Relaxed point defects in AsY3Te3 (I4132)

Each is one defect in a periodic cell, named by the atoms that it adds and removes. Nearby atoms may have rearranged, and its site needn't be the most stable one. Unless it was free, the lattice is the bulk crystal's, which may come from another functional.

One Te vacancy (As8Te23Y24, charge +2), relaxed in r2SCAN+rVV10:
55
Lattice="0 0 -12.0352 0 12.0352 0 12.0352 0 0" pbc="T T T"
As 1.505 1.548 -10.576
Y 4.451 1.518 -10.592
Y 7.567 4.527 -10.556
As 10.563 4.526 -10.56
Te 4.442 4.58 -10.601
Te 1.547 7.473 -10.572
Te 10.512 10.536 -10.584
Te 7.522 1.492 -10.523
Y 10.594 1.567 -10.546
Y 10.529 7.476 -10.463
Te 7.493 7.558 -10.546
Te 4.545 10.514 -10.544
Y 1.512 10.556 -10.454
Y 1.433 4.462 -10.293
Y 1.5 1.428 -7.55
Te 4.501 7.491 -7.568
Te 7.522 10.58 -7.573
Te 10.5 1.514 -7.507
Te 4.534 1.555 -7.526
Te 7.46 4.479 -7.54
Y 10.503 4.571 -7.545
Y 7.565 7.545 -7.481
As 10.528 7.52 -7.522
Y 1.444 7.603 -7.503
As 1.505 10.539 -7.53
Y 4.474 10.538 -7.479
Y 10.571 10.485 -7.531
Te 1.526 4.516 -7.375
Te 7.554 1.516 -4.552
Y 10.47 7.546 -4.582
Y 1.565 10.512 -4.592
Y 4.518 1.435 -4.466
Te 1.464 1.546 -4.466
Te 4.427 4.512 -4.524
Te 10.565 4.486 -4.48
Y 7.504 4.581 -4.516
Te 1.505 7.476 -4.466
As 7.522 7.527 -4.522
Y 4.574 7.589 -4.536
As 4.517 10.53 -4.514
Y 7.479 10.487 -4.539
Te 10.543 10.58 -4.484
Te 10.607 1.571 -1.572
Y 4.745 4.463 -1.556
Y 7.543 7.525 -1.575
Y 4.543 10.552 -1.566
Y 1.582 1.265 -1.455
As 4.486 1.531 -1.516
Y 7.483 1.53 -1.522
As 7.522 4.525 -1.516
Y 10.3 4.562 -1.457
Te 4.483 7.486 -1.478
Te 10.618 7.531 -1.507
Te 1.484 10.382 -1.504
Te 7.586 10.55 -1.475

One As vacancy (As7Te24Y24, charge +2, atomic moments summing to 0.4 μB), relaxed in r2SCAN+rVV10:
55
Lattice="0 0 -12.0352 0 12.0352 0 12.0352 0 0" pbc="T T T"
Y 4.602 1.497 -10.616
Y 7.556 4.567 -10.592
Te 1.535 7.523 -10.564
Te 10.546 10.572 -10.574
Te 7.525 1.476 -10.506
Y 10.447 1.589 -10.527
Te 4.474 4.501 -10.494
As 10.539 4.51 -10.535
Y 1.422 4.6 -10.545
Y 10.478 7.491 -10.476
Te 7.465 7.582 -10.534
Te 4.514 10.533 -10.535
Y 1.514 10.443 -10.449
Te 4.496 1.545 -7.566
Y 10.52 4.584 -7.573
Te 4.499 7.484 -7.562
Te 7.524 10.566 -7.559
Te 10.531 1.504 -7.527
Te 1.546 4.472 -7.546
Te 7.483 4.477 -7.54
Y 7.568 7.521 -7.462
As 10.534 7.522 -7.526
Y 1.448 7.554 -7.472
As 1.505 10.538 -7.531
Y 4.467 10.52 -7.456
Y 10.58 10.461 -7.514
Y 1.495 1.422 -7.433
Te 7.582 1.504 -4.575
Te 4.476 4.499 -4.556
Y 10.466 7.524 -4.559
Y 4.568 1.448 -4.484
Te 1.473 1.533 -4.512
Te 10.566 4.479 -4.517
Y 7.521 4.578 -4.472
Te 1.505 7.464 -4.457
As 7.523 7.522 -4.517
Y 4.579 7.567 -4.518
Y 1.564 10.477 -4.546
As 4.513 10.534 -4.517
Y 7.479 10.467 -4.515
Te 10.548 10.568 -4.477
Y 1.591 1.513 -1.59
Y 7.492 1.564 -1.561
Y 7.526 7.48 -1.573
Y 4.527 10.578 -1.579
As 4.509 1.505 -1.502
Te 10.573 1.467 -1.497
Te 1.505 4.514 -1.51
Y 4.584 4.468 -1.519
As 7.523 4.514 -1.506
Y 10.461 4.526 -1.462
Te 4.481 7.524 -1.472
Te 10.569 7.562 -1.491
Te 1.466 10.545 -1.465
Te 7.563 10.548 -1.472

One Y vacancy (As8Te24Y23, charge -3), relaxed in r2SCAN+rVV10:
55
Lattice="0 0 -12.0352 0 12.0352 0 12.0352 0 0" pbc="T T T"
As 1.503 1.511 -10.648
Y 7.587 4.495 -10.583
Te 1.525 7.53 -10.594
Te 10.496 10.527 -10.56
Y 4.387 1.515 -10.511
Te 7.515 1.489 -10.516
Y 10.659 1.559 -10.485
Y 1.452 4.405 -10.468
As 10.524 4.521 -10.542
Te 4.523 4.567 -10.512
Te 7.507 7.547 -10.542
Te 4.541 10.508 -10.538
Y 10.555 7.464 -10.445
Y 1.502 10.663 -10.398
Y 10.595 4.49 -7.58
Te 4.539 7.501 -7.553
Te 4.531 1.511 -7.52
Te 10.513 1.506 -7.513
Te 1.532 4.493 -7.494
Te 7.502 4.496 -7.527
Y 1.443 7.518 -7.541
Y 7.601 7.532 -7.466
As 10.512 7.518 -7.517
As 1.505 10.412 -7.514
Te 7.525 10.547 -7.536
Y 4.387 10.577 -7.472
Y 10.661 10.553 -7.515
Y 10.485 7.525 -4.593
Y 1.558 10.587 -4.619
Y 4.441 1.444 -4.541
Te 1.469 1.526 -4.537
Te 7.531 1.503 -4.529
Te 4.478 4.522 -4.548
Te 10.547 4.489 -4.5
Y 7.516 4.556 -4.471
Te 1.499 7.507 -4.468
As 7.522 7.517 -4.512
Y 4.556 7.586 -4.53
As 4.518 10.519 -4.509
Y 7.456 10.478 -4.528
Te 10.521 10.559 -4.464
Y 7.526 7.457 -1.574
Y 4.488 10.614 -1.569
Y 1.564 1.483 -1.513
As 4.53 1.506 -1.508
Te 10.501 1.478 -1.528
Y 7.441 1.565 -1.495
Y 4.554 4.427 -1.508
As 7.515 4.52 -1.511
Te 1.503 4.557 -1.518
Te 4.5 7.52 -1.486
Te 10.556 7.548 -1.502
Te 1.484 10.462 -1.496
Te 7.54 10.528 -1.474
Y 10.485 4.501 -1.437

One Y vacancy (As8Te24Y23, charge -2, atomic moments summing to 0.6 μB), relaxed in r2SCAN+rVV10:
55
Lattice="0 0 -12.0352 0 12.0352 0 12.0352 0 0" pbc="T T T"
As 1.5 1.511 -10.644
Y 7.586 4.5 -10.584
Te 1.527 7.527 -10.58
Te 10.493 10.528 -10.561
Y 4.388 1.516 -10.522
Te 7.515 1.484 -10.504
Y 10.648 1.559 -10.503
Y 1.452 4.414 -10.48
As 10.527 4.519 -10.542
Te 4.523 4.565 -10.506
Te 7.501 7.549 -10.537
Y 10.549 7.464 -10.452
Te 4.539 10.509 -10.534
Y 1.5 10.654 -10.412
Y 10.593 4.511 -7.58
Te 4.532 7.493 -7.559
Te 4.493 1.525 -7.515
Te 10.544 1.511 -7.51
Te 1.534 4.482 -7.485
Te 7.502 4.482 -7.525
Y 1.443 7.516 -7.534
Y 7.598 7.53 -7.467
As 10.515 7.519 -7.519
As 1.503 10.417 -7.512
Y 10.654 10.536 -7.516
Y 4.397 10.564 -7.469
Te 7.522 10.558 -7.542
Y 10.482 7.525 -4.586
Y 1.558 10.581 -4.61
Y 4.449 1.445 -4.519
Te 1.472 1.535 -4.543
Te 7.535 1.507 -4.544
Te 4.478 4.519 -4.55
Te 10.554 4.486 -4.506
Y 7.518 4.563 -4.467
Te 1.501 7.503 -4.466
As 7.523 7.519 -4.512
Y 4.56 7.583 -4.528
As 4.516 10.521 -4.511
Y 7.458 10.477 -4.526
Te 10.523 10.563 -4.469
Y 7.526 7.461 -1.57
Y 4.492 10.607 -1.566
Y 1.563 1.483 -1.513
As 4.53 1.505 -1.505
Te 10.508 1.476 -1.541
Y 7.446 1.563 -1.496
Y 4.56 4.434 -1.507
As 7.517 4.518 -1.508
Te 1.505 4.554 -1.524
Te 4.496 7.519 -1.484
Te 10.559 7.55 -1.503
Te 1.478 10.464 -1.497
Te 7.542 10.53 -1.473
Y 10.481 4.505 -1.441

One interstitial Te atom (As8Te25Y24, charge -2), loosely relaxed in r2SCAN+rVV10:
57
Lattice="0 0 -12.0352 0 12.0352 0 12.0352 0 0" pbc="T T T"
Y 10.597 1.496 -10.67
Y 4.438 1.507 -10.59
Y 7.592 4.521 -10.579
Te 1.504 7.526 -10.552
As 1.528 1.529 -10.505
Te 7.523 1.485 -10.528
Y 1.441 4.438 -10.529
As 10.53 4.505 -10.506
Te 4.514 4.553 -10.493
Te 7.46 7.541 -10.489
Te 4.481 10.52 -10.524
Y 1.364 10.596 -10.538
Y 10.508 7.433 -10.381
Te 10.141 10.414 -10.139
Y 1.504 1.443 -7.596
Te 10.519 1.512 -7.553
Te 4.549 1.543 -7.517
Te 1.542 4.516 -7.484
Te 7.498 4.496 -7.5
Y 10.537 4.575 -7.543
Te 4.535 7.5 -7.541
Y 1.455 7.591 -7.518
As 1.528 10.531 -7.529
Y 4.491 10.539 -7.463
Te 7.536 10.575 -7.498
Y 7.62 7.543 -7.418
As 10.562 7.516 -7.445
Y 10.662 10.489 -7.327
Te 7.539 1.548 -4.571
Y 1.653 10.51 -4.606
Te 1.481 1.506 -4.506
Te 4.493 4.536 -4.535
Te 10.57 4.525 -4.495
Te 1.547 7.46 -4.499
Y 10.507 7.532 -4.522
Y 4.619 7.618 -4.494
As 7.549 7.55 -4.487
Y 7.518 10.507 -4.494
As 4.592 10.563 -4.522
Y 4.518 1.457 -4.442
Y 7.541 4.619 -4.416
Te 10.578 10.572 -4.367
Te 10.404 1.895 -1.87
Te 1.915 10.125 -1.631
As 4.505 1.529 -1.503
Y 7.429 1.661 -1.525
Te 1.506 4.476 -1.516
Y 4.57 4.492 -1.497
As 7.511 4.595 -1.472
Te 4.536 7.537 -1.463
Y 7.539 7.519 -1.529
Te 10.573 7.669 -1.461
Te 7.679 10.583 -1.456
Y 4.721 10.667 -1.546
Y 1.498 1.36 -1.436
Y 10.486 4.712 -1.37
Te 11.37 11.313 -0.71

One interstitial As atom (As9Te24Y24, charge +1, atomic moments summing to 1 μB), relaxed in r2SCAN+rVV10:
57
Lattice="0 0 -12.0352 0 12.0352 0 12.0352 0 0" pbc="T T T"
Y 4.397 1.508 -10.653
Y 10.642 1.581 -10.579
Y 7.594 4.566 -10.64
Te 1.545 7.525 -10.565
Te 10.486 10.55 -10.558
As 1.5 1.508 -10.527
Y 1.458 4.476 -10.539
Te 4.532 4.535 -10.498
As 10.538 4.52 -10.538
Y 10.538 7.478 -10.483
Te 7.49 7.585 -10.512
Te 4.543 10.511 -10.531
Y 1.497 10.58 -10.491
Te 7.521 1.476 -10.443
Y 1.501 1.447 -7.589
Y 10.596 4.644 -7.589
Te 4.541 7.446 -7.569
Te 7.502 10.633 -7.571
Te 4.632 1.507 -7.527
As 7.537 1.459 -7.536
Te 10.427 1.525 -7.497
Te 7.518 4.394 -7.521
Te 1.585 4.487 -7.491
Y 7.582 7.505 -7.468
As 10.51 7.527 -7.527
Y 1.451 7.578 -7.529
Y 10.641 10.417 -7.531
Y 4.378 10.466 -7.47
As 1.497 10.554 -7.53
Te 7.553 1.526 -4.629
Te 4.493 4.499 -4.557
Y 10.48 7.53 -4.567
Y 1.55 10.52 -4.574
Te 1.456 1.542 -4.548
Te 10.555 4.484 -4.528
Te 1.508 7.482 -4.495
As 7.524 7.537 -4.537
Y 4.559 7.574 -4.518
Y 7.453 10.419 -4.482
As 4.509 10.531 -4.523
Te 10.517 10.58 -4.5
Y 4.471 1.439 -4.415
Y 7.521 4.642 -4.398
Te 10.498 1.481 -1.566
Y 7.526 7.477 -1.557
Y 4.498 10.57 -1.566
Y 1.546 1.507 -1.474
As 4.521 1.504 -1.52
Y 7.461 1.576 -1.521
Te 1.509 4.545 -1.545
Y 4.569 4.468 -1.512
As 7.525 4.51 -1.495
Y 10.489 4.541 -1.462
Te 4.489 7.523 -1.475
Te 10.56 7.584 -1.504
Te 1.452 10.508 -1.517
Te 7.547 10.575 -1.459

One interstitial As atom (As9Te24Y24, charge -1), loosely relaxed in r2SCAN+rVV10:
57
Lattice="0 0 -12.0352 0 12.0352 0 12.0352 0 0" pbc="T T T"
Y 10.601 1.654 -10.654
Y 4.461 1.558 -10.638
Y 7.602 4.556 -10.587
Te 7.545 1.518 -10.534
As 1.508 1.553 -10.548
Y 1.474 4.495 -10.531
Te 4.539 4.591 -10.491
As 10.554 4.578 -10.501
Te 1.554 7.561 -10.547
Te 7.497 7.589 -10.504
Y 1.486 10.633 -10.48
Te 4.53 10.554 -10.529
Y 10.547 7.455 -10.407
Te 10.465 10.43 -10.293
Y 1.514 1.503 -7.595
Te 10.513 1.557 -7.559
Y 10.547 4.617 -7.556
Te 4.555 1.588 -7.536
Te 7.506 4.517 -7.513
Te 1.555 4.563 -7.482
Te 4.531 7.548 -7.539
Y 1.457 7.632 -7.513
As 10.551 7.566 -7.462
As 1.523 10.585 -7.513
Y 4.473 10.594 -7.464
Te 7.541 10.601 -7.536
Y 7.61 7.558 -7.441
Y 10.617 10.549 -7.391
Te 7.565 1.549 -4.579
Y 1.618 10.571 -4.569
Te 1.486 1.564 -4.529
Te 4.506 4.563 -4.546
Te 10.583 4.586 -4.507
Te 1.526 7.527 -4.484
Y 4.59 7.631 -4.49
As 7.535 7.573 -4.501
Y 10.49 7.587 -4.532
Y 7.468 10.523 -4.507
As 4.54 10.592 -4.521
Y 4.529 1.511 -4.426
Y 7.551 4.627 -4.438
Te 10.558 10.61 -4.431
As 10.537 2.152 -2.033
Y 4.535 10.701 -1.565
Y 1.313 1.53 -1.461
As 4.543 1.566 -1.519
Y 7.706 1.644 -1.533
Y 4.598 4.489 -1.5
Te 1.547 4.598 -1.517
As 7.538 4.606 -1.489
Y 7.506 7.517 -1.539
Te 4.486 7.57 -1.469
Te 10.559 7.743 -1.459
Te 1.613 10.405 -1.531
Te 7.465 10.547 -1.49
Y 10.516 4.755 -1.392
Te 10.607 11.911 -0.943

One interstitial As atom (As9Te24Y24, charge +2, atomic moments summing to 0.5 μB), relaxed in r2SCAN+rVV10:
57
Lattice="0 0 -12.0352 0 12.0352 0 12.0352 0 0" pbc="T T T"
Y 4.393 1.508 -10.647
Y 10.646 1.572 -10.586
Y 7.596 4.565 -10.643
Te 1.548 7.527 -10.566
Te 10.485 10.547 -10.558
As 1.5 1.509 -10.528
Y 1.462 4.48 -10.541
Te 4.539 4.532 -10.5
As 10.537 4.517 -10.541
Y 10.545 7.479 -10.494
Te 7.486 7.578 -10.509
Te 4.546 10.515 -10.526
Y 1.499 10.578 -10.496
Te 7.525 1.471 -10.431
Y 1.491 1.453 -7.588
Y 10.596 4.64 -7.593
Te 4.543 7.448 -7.568
Te 7.501 10.639 -7.557
Te 4.617 1.522 -7.522
As 7.51 1.504 -7.528
Te 10.42 1.525 -7.504
Te 7.51 4.41 -7.529
Te 1.582 4.488 -7.488
Y 7.579 7.528 -7.471
As 10.51 7.527 -7.529
Y 1.46 7.571 -7.53
Y 10.64 10.423 -7.529
Y 4.387 10.469 -7.468
As 1.501 10.557 -7.531
Te 1.455 1.543 -4.55
Te 7.562 1.503 -4.641
Te 4.494 4.493 -4.557
Y 10.483 7.529 -4.567
Y 1.554 10.517 -4.567
Te 10.551 4.483 -4.534
Te 1.502 7.48 -4.494
As 7.518 7.53 -4.532
Y 4.549 7.57 -4.516
Y 7.462 10.414 -4.472
As 4.517 10.53 -4.521
Te 10.523 10.579 -4.499
Y 4.466 1.436 -4.412
Y 7.523 4.639 -4.409
Te 10.5 1.473 -1.571
Y 4.499 10.571 -1.561
Y 1.543 1.503 -1.476
As 4.532 1.505 -1.515
Y 7.467 1.565 -1.514
Te 1.502 4.541 -1.549
Y 4.553 4.477 -1.512
As 7.524 4.499 -1.506
Y 10.492 4.534 -1.466
Te 4.489 7.527 -1.472
Y 7.528 7.487 -1.55
Te 10.562 7.575 -1.509
Te 1.456 10.505 -1.518
Te 7.558 10.568 -1.454

One interstitial Y atom (As8Te24Y25, charge +3), loosely relaxed in r2SCAN+rVV10:
57
Lattice="0 0 -12.0352 0 12.0352 0 12.0352 0 0" pbc="T T T"
As 1.532 1.533 -10.501
Te 7.571 1.491 -10.489
Y 4.5 1.552 -10.526
Y 1.509 4.503 -10.481
Y 7.596 4.543 -10.539
As 10.568 4.541 -10.513
Te 4.551 4.595 -10.469
Te 1.544 7.574 -10.547
Te 7.537 7.593 -10.528
Te 4.596 10.528 -10.524
Te 10.513 10.564 -10.5
Y 10.629 1.659 -10.445
Y 10.558 7.431 -10.378
Y 1.59 10.63 -10.372
Y 1.554 1.508 -7.532
Te 4.597 1.566 -7.484
Te 7.521 4.492 -7.494
Y 10.561 4.58 -7.528
Te 4.538 7.522 -7.542
Y 7.581 7.533 -7.457
Y 1.493 7.594 -7.494
As 10.556 7.565 -7.489
Y 10.617 10.506 -7.49
As 1.523 10.566 -7.491
Y 4.507 10.562 -7.456
Te 7.574 10.593 -7.543
Te 10.529 1.513 -7.438
Te 1.565 4.548 -7.438
Y 10.491 7.498 -4.606
Y 1.655 10.559 -4.6
Te 1.491 1.544 -4.462
Te 7.591 1.51 -4.497
Te 4.492 4.538 -4.512
Te 10.594 4.49 -4.461
Y 7.534 4.581 -4.455
Y 4.583 7.58 -4.501
As 7.552 7.551 -4.486
Y 7.429 10.491 -4.535
As 4.545 10.556 -4.472
Te 10.559 10.612 -4.48
Y 4.542 1.494 -4.441
Te 1.512 7.536 -4.444
As 4.544 1.523 -1.467
Te 10.567 1.537 -1.522
Y 7.434 1.653 -1.477
Y 4.579 4.507 -1.474
As 7.564 4.544 -1.477
Te 1.512 4.595 -1.506
Y 7.501 7.426 -1.547
Te 10.616 7.555 -1.475
Te 1.537 10.512 -1.467
Y 4.546 10.616 -1.529
Y 10.563 10.562 -1.473
Y 1.661 1.589 -1.405
Y 10.505 4.545 -1.42
Te 4.495 7.576 -1.442
Te 7.554 10.557 -1.421

One interstitial Y atom (As8Te24Y25, charge +2, atomic moments summing to 0.5 μB), relaxed in r2SCAN+rVV10:
57
Lattice="0 0 -12.0352 0 12.0352 0 12.0352 0 0" pbc="T T T"
Te 1.548 7.571 -10.551
As 1.53 1.533 -10.507
Te 7.563 1.494 -10.486
Y 4.495 1.554 -10.53
Y 1.498 4.497 -10.476
Y 7.608 4.548 -10.543
As 10.564 4.544 -10.505
Te 4.55 4.596 -10.468
Te 7.535 7.597 -10.523
Te 4.585 10.533 -10.528
Te 10.498 10.581 -10.5
Y 10.626 1.663 -10.447
Y 10.559 7.439 -10.385
Y 1.576 10.628 -10.369
Y 1.548 1.503 -7.542
Te 4.596 1.563 -7.484
Te 7.519 4.488 -7.494
Y 10.561 4.582 -7.532
Te 4.541 7.52 -7.542
Y 1.483 7.597 -7.499
As 10.561 7.556 -7.49
Y 10.623 10.491 -7.496
As 1.529 10.562 -7.488
Y 4.505 10.56 -7.457
Te 7.574 10.586 -7.544
Te 10.54 1.506 -7.434
Te 1.567 4.548 -7.434
Y 7.593 7.529 -7.449
Y 10.494 7.5 -4.61
Y 1.643 10.559 -4.599
Te 1.494 1.548 -4.468
Te 7.588 1.515 -4.501
Te 4.494 4.538 -4.51
Te 10.583 4.484 -4.455
Y 4.589 7.584 -4.5
As 7.554 7.556 -4.484
Y 7.431 10.491 -4.532
As 4.54 10.558 -4.475
Te 10.545 10.625 -4.481
Y 4.542 1.49 -4.435
Y 7.541 4.59 -4.449
Te 1.519 7.534 -4.447
As 4.549 1.526 -1.468
Te 10.579 1.537 -1.536
Y 7.445 1.652 -1.476
Y 4.581 4.507 -1.472
As 7.558 4.541 -1.472
Te 1.512 4.594 -1.499
Y 7.514 7.422 -1.544
Te 10.626 7.556 -1.491
Te 1.537 10.503 -1.46
Y 4.546 10.623 -1.537
Y 10.563 10.558 -1.468
Y 1.658 1.584 -1.406
Y 10.499 4.551 -1.405
Te 4.503 7.577 -1.445
Te 7.556 10.548 -1.414

Te in place of one Y atom (As8Te25Y23, charge -1), relaxed in r2SCAN+rVV10:
56
Lattice="0 0 -12.0352 0 12.0352 0 12.0352 0 0" pbc="T T T"
As 1.576 1.634 -10.722
Y 7.604 4.525 -10.59
Te 1.545 7.583 -10.565
Te 10.46 10.523 -10.597
Y 4.496 1.546 -10.535
Te 7.547 1.491 -10.507
Y 10.639 1.55 -10.484
Y 1.473 4.528 -10.513
As 10.552 4.526 -10.529
Te 4.551 4.592 -10.499
Y 10.546 7.476 -10.473
Te 7.508 7.564 -10.526
Te 4.513 10.536 -10.51
Y 1.464 10.665 -10.411
Te 0.881 0.824 -8.117
Y 10.562 4.632 -7.576
Y 10.639 10.507 -7.556
Te 4.499 1.516 -7.514
Te 1.515 4.462 -7.495
Te 7.497 4.484 -7.525
Y 1.465 7.437 -7.524
Te 4.538 7.498 -7.549
Y 7.596 7.53 -7.458
As 10.535 7.549 -7.521
Te 7.556 10.55 -7.544
Te 10.149 1.577 -7.396
As 1.604 10.324 -7.394
Y 4.521 10.569 -7.443
Y 10.496 7.551 -4.565
Te 1.49 1.524 -4.546
Y 4.483 1.456 -4.518
Te 7.554 1.517 -4.534
Te 4.493 4.533 -4.542
Te 10.566 4.516 -4.505
Y 7.529 4.581 -4.451
Te 1.518 7.494 -4.465
As 7.542 7.533 -4.507
Y 4.583 7.59 -4.509
As 4.556 10.534 -4.483
Y 7.491 10.487 -4.497
Y 1.6 10.551 -4.497
Te 10.562 10.594 -4.503
Y 1.575 1.506 -1.58
Y 7.536 7.478 -1.558
As 4.537 1.518 -1.5
Te 10.53 1.486 -1.504
Y 7.468 1.579 -1.501
Y 4.577 4.452 -1.503
As 7.536 4.528 -1.505
Te 1.516 4.569 -1.538
Te 4.504 7.536 -1.47
Te 10.574 7.568 -1.499
Te 1.489 10.495 -1.453
Te 7.573 10.545 -1.458
Y 4.529 10.616 -1.539
Y 10.496 4.519 -1.441

Te in place of one Y atom (As8Te25Y23, charge -3), loosely relaxed in r2SCAN+rVV10:
56
Lattice="0 0 -12.0352 0 12.0352 0 12.0352 0 0" pbc="T T T"
As 1.594 1.608 -10.699
Te 7.542 1.511 -10.554
Y 7.62 4.518 -10.599
Te 1.547 7.571 -10.574
Te 4.549 10.535 -10.552
Te 10.486 10.52 -10.602
Y 4.441 1.546 -10.535
Y 1.487 4.463 -10.519
As 10.561 4.54 -10.548
Te 4.561 4.6 -10.519
Y 10.577 7.484 -10.47
Te 7.528 7.566 -10.54
Y 10.725 1.56 -10.421
Y 1.497 10.744 -10.329
Te 0.508 0.577 -7.619
Y 10.57 4.609 -7.593
Te 4.54 1.512 -7.526
Te 9.861 1.706 -7.526
Te 1.515 4.415 -7.518
Te 7.446 4.533 -7.533
Y 1.471 7.401 -7.527
Te 4.578 7.463 -7.546
Y 7.619 7.535 -7.467
As 10.544 7.521 -7.52
As 1.76 10.18 -7.51
Te 7.555 10.54 -7.543
Y 10.618 10.482 -7.542
Y 4.536 10.562 -7.482
Y 10.51 7.552 -4.578
Y 1.585 10.639 -4.631
Y 4.502 1.461 -4.537
Te 7.569 1.526 -4.516
Te 4.503 4.543 -4.545
Te 10.566 4.515 -4.509
Y 7.534 4.591 -4.467
Te 1.518 7.538 -4.455
As 7.549 7.544 -4.51
Y 4.581 7.608 -4.529
As 4.56 10.543 -4.51
Y 7.485 10.496 -4.509
Te 10.551 10.59 -4.481
Te 1.559 1.613 -4.448
Te 1.521 4.598 -1.557
Y 7.547 7.482 -1.572
Y 4.506 10.638 -1.567
Y 1.59 1.509 -1.49
As 4.567 1.525 -1.518
Te 10.535 1.497 -1.472
Y 7.463 1.582 -1.504
Y 4.575 4.448 -1.513
As 7.54 4.54 -1.518
Te 4.521 7.541 -1.487
Te 10.58 7.569 -1.508
Te 1.499 10.497 -1.491
Te 7.569 10.547 -1.472
Y 10.513 4.519 -1.438

Te in place of one Y atom (As8Te25Y23, charge -2, atomic moments summing to 0.6 μB), relaxed in r2SCAN+rVV10:
56
Lattice="0 0 -12.0352 0 12.0352 0 12.0352 0 0" pbc="T T T"
As 1.568 1.601 -10.698
Y 7.608 4.527 -10.595
Te 1.549 7.572 -10.567
Te 10.48 10.522 -10.608
Y 4.458 1.545 -10.527
Te 7.533 1.507 -10.531
Y 10.676 1.557 -10.463
Y 1.475 4.489 -10.512
As 10.552 4.537 -10.544
Te 4.551 4.596 -10.512
Y 10.565 7.483 -10.471
Te 7.52 7.569 -10.536
Te 4.539 10.531 -10.531
Y 1.49 10.696 -10.37
Te 0.646 0.693 -7.845
Y 10.564 4.631 -7.589
Y 10.653 10.529 -7.559
Te 4.503 1.516 -7.512
Te 9.947 1.666 -7.486
Te 1.512 4.431 -7.506
Te 7.467 4.517 -7.53
Y 1.468 7.414 -7.524
Te 4.562 7.479 -7.545
Y 7.614 7.54 -7.465
As 10.542 7.549 -7.522
As 1.704 10.237 -7.454
Te 7.567 10.55 -7.544
Y 4.539 10.566 -7.464
Y 10.507 7.557 -4.574
Te 1.508 1.541 -4.493
Y 4.483 1.456 -4.528
Te 7.549 1.525 -4.519
Te 4.497 4.536 -4.546
Te 10.566 4.518 -4.514
Y 7.531 4.589 -4.46
Te 1.525 7.499 -4.458
As 7.552 7.543 -4.509
Y 4.591 7.595 -4.519
As 4.571 10.535 -4.495
Y 7.497 10.496 -4.506
Y 1.615 10.568 -4.544
Te 10.576 10.605 -4.509
Y 7.544 7.483 -1.567
Y 1.585 1.501 -1.524
As 4.55 1.522 -1.506
Te 10.531 1.495 -1.496
Y 7.466 1.585 -1.498
Y 4.576 4.451 -1.509
As 7.538 4.537 -1.512
Te 1.519 4.575 -1.544
Te 4.515 7.538 -1.479
Te 10.58 7.57 -1.506
Te 1.506 10.486 -1.462
Y 4.526 10.628 -1.549
Te 7.578 10.55 -1.468
Y 10.503 4.521 -1.442

Y in place of one Te atom (As8Te23Y25, charge +3), loosely relaxed in r2SCAN+rVV10:
56
Lattice="0 0 -12.0352 0 12.0352 0 12.0352 0 0" pbc="T T T"
Y 1.44 4.474 -10.557
As 1.5 1.526 -10.497
Y 4.456 1.507 -10.526
Y 10.573 1.54 -10.496
Y 7.56 4.518 -10.481
As 10.544 4.52 -10.491
Te 4.465 4.578 -10.462
Te 1.548 7.491 -10.539
Te 7.486 7.554 -10.472
Te 4.544 10.502 -10.473
Te 10.5 10.526 -10.526
Te 7.513 1.485 -10.443
Y 10.521 7.484 -10.425
Y 1.505 10.578 -10.424
Y 1.499 1.382 -7.592
Y 10.462 4.562 -7.586
Te 1.538 4.51 -7.493
Te 4.495 7.486 -7.477
As 10.54 7.507 -7.458
Y 1.443 7.655 -7.52
As 1.5 10.52 -7.451
Y 10.563 10.479 -7.482
Te 7.52 10.566 -7.492
Te 10.509 1.516 -7.447
Te 4.526 1.555 -7.445
Te 7.45 4.461 -7.445
Y 7.567 7.529 -7.43
Y 4.473 10.54 -7.427
Te 7.561 1.52 -4.504
Te 10.553 4.445 -4.454
Y 1.526 4.505 -4.492
Te 4.506 4.516 -4.49
As 7.535 7.505 -4.456
Y 4.642 7.648 -4.453
Y 10.42 7.564 -4.523
Y 1.564 10.533 -4.522
As 4.504 10.532 -4.451
Y 7.495 10.495 -4.455
Y 4.556 1.387 -4.388
Te 1.447 1.513 -4.449
Y 7.531 4.562 -4.405
Te 1.512 7.499 -4.361
Te 10.561 10.569 -4.419
As 4.503 1.518 -1.452
Te 10.551 1.491 -1.517
As 7.523 4.509 -1.465
Y 7.543 7.503 -1.486
Te 10.629 7.491 -1.464
Te 1.48 10.527 -1.462
Y 4.532 10.578 -1.475
Y 7.466 1.53 -1.448
Y 4.656 4.447 -1.403
Te 4.483 7.485 -1.417
Te 7.583 10.531 -1.413
Y 1.559 1.49 -1.342
Y 10.379 4.487 -1.326

Y in place of one Te atom (As8Te23Y25, charge +5), loosely relaxed in r2SCAN+rVV10:
56
Lattice="0 0 -12.0352 0 12.0352 0 12.0352 0 0" pbc="T T T"
As 1.5 1.529 -10.513
Y 4.471 1.499 -10.515
Y 10.564 1.529 -10.482
Y 7.527 4.524 -10.467
As 10.548 4.52 -10.485
Te 4.424 4.577 -10.48
Te 1.55 7.446 -10.535
Te 7.478 7.555 -10.477
Te 4.55 10.496 -10.483
Te 10.516 10.528 -10.543
Te 7.516 1.49 -10.45
Y 1.407 4.438 -10.42
Y 10.512 7.493 -10.411
Y 1.515 10.514 -10.427
Y 1.501 1.344 -7.591
Y 10.441 4.571 -7.579
Te 1.565 4.509 -7.498
Te 4.489 7.482 -7.488
As 10.54 7.509 -7.46
Y 1.442 7.656 -7.516
As 1.504 10.522 -7.457
Y 10.55 10.486 -7.488
Te 7.524 10.592 -7.509
Te 10.516 1.528 -7.439
Te 4.515 1.565 -7.447
Te 7.437 4.474 -7.434
Y 7.561 7.555 -7.435
Y 4.495 10.538 -7.437
Y 1.5 4.533 -4.612
Te 7.569 1.551 -4.498
Te 4.466 4.525 -4.451
As 7.534 7.521 -4.454
Y 10.411 7.595 -4.531
Y 4.653 7.666 -4.473
Y 1.572 10.522 -4.538
As 4.506 10.543 -4.452
Y 7.505 10.52 -4.474
Y 4.562 1.389 -4.401
Te 1.441 1.54 -4.405
Te 10.554 4.466 -4.425
Y 7.516 4.59 -4.428
Te 1.51 7.494 -4.365
Te 10.574 10.599 -4.424
As 4.468 1.546 -1.458
Te 10.635 1.602 -1.522
As 7.514 4.528 -1.456
Y 7.544 7.544 -1.482
Te 10.634 7.51 -1.462
Te 1.488 10.34 -1.475
Y 4.56 10.545 -1.48
Y 7.488 1.528 -1.448
Y 4.761 4.459 -1.399
Te 4.471 7.472 -1.431
Te 7.604 10.56 -1.414
Y 1.585 1.211 -1.324
Y 10.263 4.566 -1.302
